Relaxed structures from a DFT study of CHCHCCHCO adsorbed on Cu(111)

They can include metastable forms and reference structures, such as a clean host or a free molecule. Learned potentials proposed many of the starting structures, and made any amorphous part.

A slab (C5Cu64H3O), relaxed in rev-vdW-DF2 with the first 32 atoms held:
73
Lattice="10.2041 0 0 -5.102 8.837 0 0 0 22.5" pbc="T T F"
Cu 1.276 0.736 6
Cu 3.826 0.736 6
Cu 6.378 0.736 6
Cu 8.929 0.736 6
Cu 0 2.946 6
Cu 2.551 2.946 6
Cu 5.102 2.946 6
Cu 7.653 2.946 6
Cu -1.276 5.155 6
Cu 1.275 5.155 6
Cu 3.826 5.155 6
Cu 6.378 5.155 6
Cu -2.551 7.364 6
Cu 0 7.364 6
Cu 2.551 7.364 6
Cu 5.102 7.364 6
Cu 0 0 8.083
Cu 2.551 0 8.083
Cu 5.102 0 8.083
Cu 7.653 0 8.083
Cu -1.276 2.209 8.083
Cu 1.275 2.209 8.083
Cu 3.826 2.209 8.083
Cu 6.378 2.209 8.083
Cu -2.551 4.418 8.083
Cu 0 4.418 8.083
Cu 2.551 4.418 8.083
Cu 5.102 4.418 8.083
Cu -3.827 6.628 8.083
Cu -1.276 6.628 8.083
Cu 1.276 6.628 8.083
Cu 3.826 6.628 8.083
Cu 2.521 1.48 10.142
Cu 1.246 3.698 10.136
Cu 6.356 3.701 10.149
Cu -0.041 5.905 10.149
Cu -3.864 8.115 10.131
Cu -1.299 8.115 10.129
Cu 1.253 8.119 10.126
Cu 3.796 8.116 10.129
Cu -0.035 1.516 10.182
Cu 5.074 1.5 10.157
Cu 7.624 1.505 10.158
Cu -1.296 3.704 10.17
Cu 3.802 3.703 10.152
Cu -2.578 5.893 10.185
Cu 2.523 5.889 10.187
Cu 5.076 5.893 10.188
Cu 1.237 0.746 12.215
Cu 3.788 0.748 12.203
Cu 6.337 0.739 12.199
Cu 8.888 0.736 12.201
Cu 2.511 2.917 12.156
Cu 5.057 2.934 12.226
Cu 7.622 2.91 12.216
Cu 1.211 5.177 12.229
Cu -2.598 7.44 12.177
Cu -0.03 7.431 12.18
Cu 2.503 7.398 12.2
Cu 5.054 7.418 12.191
Cu 0.014 2.937 12.303
Cu 3.737 5.189 12.279
Cu 6.342 5.225 12.275
Cu -1.294 5.278 12.283
C 7.605 4.03 13.826
C -0.102 4.253 13.792
C 5.118 4.1 13.859
O 4.008 4.455 14.345
C 6.397 4.394 14.447
C -1.346 4.463 14.397
H 0.741 4.625 14.404
H -1.384 5.011 15.354
H 6.385 4.959 15.393

A slab (C5Cu64H3O), relaxed in rev-vdW-DF2 with the first 32 atoms held:
73
Lattice="10.2041 0 0 -5.102 8.837 0 0 0 22.5" pbc="T T F"
Cu 1.276 0.736 6
Cu 3.826 0.736 6
Cu 6.378 0.736 6
Cu 8.929 0.736 6
Cu 0 2.946 6
Cu 2.551 2.946 6
Cu 5.102 2.946 6
Cu 7.653 2.946 6
Cu -1.276 5.155 6
Cu 1.275 5.155 6
Cu 3.826 5.155 6
Cu 6.378 5.155 6
Cu -2.551 7.364 6
Cu 0 7.364 6
Cu 2.551 7.364 6
Cu 5.102 7.364 6
Cu 0 0 8.083
Cu 2.551 0 8.083
Cu 5.102 0 8.083
Cu 7.653 0 8.083
Cu -1.276 2.209 8.083
Cu 1.275 2.209 8.083
Cu 3.826 2.209 8.083
Cu 6.378 2.209 8.083
Cu -2.551 4.418 8.083
Cu 0 4.418 8.083
Cu 2.551 4.418 8.083
Cu 5.102 4.418 8.083
Cu -3.827 6.628 8.083
Cu -1.276 6.628 8.083
Cu 1.276 6.628 8.083
Cu 3.826 6.628 8.083
Cu -1.296 3.697 10.145
Cu 1.249 3.698 10.146
Cu -0.026 5.913 10.141
Cu 5.072 5.913 10.119
Cu -3.855 8.139 10.146
Cu -1.303 8.115 10.145
Cu 1.249 8.114 10.146
Cu 3.801 8.137 10.146
Cu -0.027 1.484 10.156
Cu 2.504 1.478 10.175
Cu 5.074 1.512 10.177
Cu 7.648 1.476 10.176
Cu 3.811 3.688 10.162
Cu 6.336 3.693 10.161
Cu -2.598 5.903 10.157
Cu 2.546 5.903 10.155
Cu 5.063 7.374 12.12
Cu 3.782 0.74 12.204
Cu 6.358 0.741 12.205
Cu -0.033 3.005 12.208
Cu 2.505 2.972 12.182
Cu 7.628 2.974 12.186
Cu -1.314 5.18 12.2
Cu 1.246 5.181 12.201
Cu 3.803 5.157 12.238
Cu 6.325 5.171 12.23
Cu -2.573 7.392 12.188
Cu -0.034 7.38 12.216
Cu 2.504 7.382 12.189
Cu 1.228 0.81 12.327
Cu 8.908 0.802 12.341
Cu 5.069 2.896 12.334
C 5.109 4.921 13.925
C -0.053 0.983 13.967
C 5.121 7.358 14.05
O 5.069 3.755 14.386
H -0.047 1.895 14.58
C 5.124 6.141 14.703
C 5.138 8.64 14.688
H 5.131 6.043 15.8
H -4.989 8.683 15.788

A slab (C5Cu64H3O), relaxed in rev-vdW-DF2 with the first 32 atoms held:
73
Lattice="10.2041 0 0 -5.102 8.837 0 0 0 22.5" pbc="T T F"
Cu 1.276 0.736 6
Cu 3.826 0.736 6
Cu 6.378 0.736 6
Cu 8.929 0.736 6
Cu 0 2.946 6
Cu 2.551 2.946 6
Cu 5.102 2.946 6
Cu 7.653 2.946 6
Cu -1.276 5.155 6
Cu 1.275 5.155 6
Cu 3.826 5.155 6
Cu 6.378 5.155 6
Cu -2.551 7.364 6
Cu 0 7.364 6
Cu 2.551 7.364 6
Cu 5.102 7.364 6
Cu 0 0 8.083
Cu 2.551 0 8.083
Cu 5.102 0 8.083
Cu 7.653 0 8.083
Cu -1.276 2.209 8.083
Cu 1.275 2.209 8.083
Cu 3.826 2.209 8.083
Cu 6.378 2.209 8.083
Cu -2.551 4.418 8.083
Cu 0 4.418 8.083
Cu 2.551 4.418 8.083
Cu 5.102 4.418 8.083
Cu -3.827 6.628 8.083
Cu -1.276 6.628 8.083
Cu 1.276 6.628 8.083
Cu 3.826 6.628 8.083
Cu 2.526 1.493 10.124
Cu 5.084 1.472 10.149
Cu 7.626 1.468 10.146
Cu 1.246 3.702 10.133
Cu 3.79 3.711 10.143
Cu -0.028 5.911 10.141
Cu -1.308 8.115 10.139
Cu -0.042 1.483 10.167
Cu -1.313 3.691 10.157
Cu 6.346 3.695 10.166
Cu -2.597 5.898 10.173
Cu 2.521 5.922 10.151
Cu 5.07 5.914 10.169
Cu -3.872 8.109 10.172
Cu 1.248 8.123 10.175
Cu 3.798 8.123 10.168
Cu 3.773 0.747 12.202
Cu 1.279 0.779 12.184
Cu 5.007 2.942 12.164
Cu 7.629 2.946 12.224
Cu -0.009 2.998 12.2
Cu 2.494 2.963 12.197
Cu -1.306 5.17 12.21
Cu 1.218 5.168 12.195
Cu 3.765 5.151 12.228
Cu -2.566 7.389 12.203
Cu -0.063 7.374 12.199
Cu 2.457 7.359 12.229
Cu 6.283 0.795 12.3
Cu 8.951 0.825 12.274
Cu 6.37 5.143 12.268
Cu 5.098 7.419 12.271
C 7.469 1.353 13.799
C 3.425 7.922 13.84
C 4.724 5.805 13.868
O 5.586 5.022 14.349
C 8.267 0.384 14.412
H 7.364 2.272 14.403
C 4.335 7.056 14.465
H 8.748 0.623 15.376
H 4.825 7.32 15.416
